Relaxed surfaces of InBiNa2Se4 (P2/c)

Miller indices refer to the conventional cell with roughly a = 7.1 Å, b = 8.2 Å, c = 7.1 Å, beta = 109.5°. A slab's termination, or an adsorbate's site, needn't be the most stable one. Unless it was free, the lattice is the bulk crystal's, which may come from another functional.

A (121) slab (8 Bi, 8 In, 16 Na and 32 Se atoms), relaxed in r2SCAN with the first 32 atoms held:
64
Lattice="11.838 0 0 -0.0177 11.7192 0 0 0 23.6908" pbc="T T F"
In 1.478 11.674 10.34
Se 4.137 0.025 10.411
Se 10.691 0.026 10.41
Se 1.808 2.896 10.35
Se 7.093 2.895 10.351
Na 10.369 2.927 10.383
In 4.45 2.966 10.421
Se 4.39 5.829 10.35
Se 10.42 5.825 10.355
Bi 1.486 5.865 10.391
Na 7.405 5.858 10.383
Se 1.538 8.811 10.411
Bi 4.441 8.775 10.37
Se 7.345 8.815 10.406
Na 10.36 8.782 10.378
Na 7.397 11.713 10.378
Na 1.495 2.927 13.313
Se 4.51 2.894 13.285
Bi 7.414 2.934 13.321
Se 10.318 2.898 13.28
Bi 10.369 5.844 13.3
Se 1.435 5.884 13.336
Na 4.45 5.851 13.307
Se 7.465 5.88 13.341
In 7.405 8.743 13.27
Na 1.486 8.782 13.308
Se 4.763 8.814 13.339
Se 10.048 8.813 13.34
Se 1.165 11.683 13.281
Na 4.441 11.716 13.312
Se 7.718 11.684 13.28
In 10.378 0.035 13.351
Se 7.831 5.743 7.171
Se 9.92 2.767 7.349
Se 10.277 8.748 7.297
Na 1.588 2.935 7.429
Na 4.42 5.87 7.438
Se 7.412 11.617 7.431
Na 4.43 0.032 7.469
Se 4.758 2.969 7.511
Se 1.122 5.794 7.472
Na 1.446 8.827 7.465
Se 1.397 0.078 7.598
Bi 10.39 0.071 7.635
Se 4.458 8.773 7.551
Bi 7.366 8.933 7.628
In 7.345 3.2 7.723
In 10.369 6.165 7.728
In 1.486 5.544 15.963
In 4.51 8.509 15.968
Bi 4.49 2.776 16.063
Se 7.398 2.936 16.14
Bi 1.466 11.638 16.056
Se 10.458 11.631 16.093
Na 10.409 2.882 16.226
Se 10.733 5.915 16.219
Se 7.098 8.74 16.18
Na 7.425 11.677 16.221
Se 4.443 0.092 16.26
Na 7.436 5.839 16.252
Na 10.268 8.774 16.262
Se 1.936 8.942 16.341
Se 1.579 2.961 16.394
Se 4.024 5.966 16.519
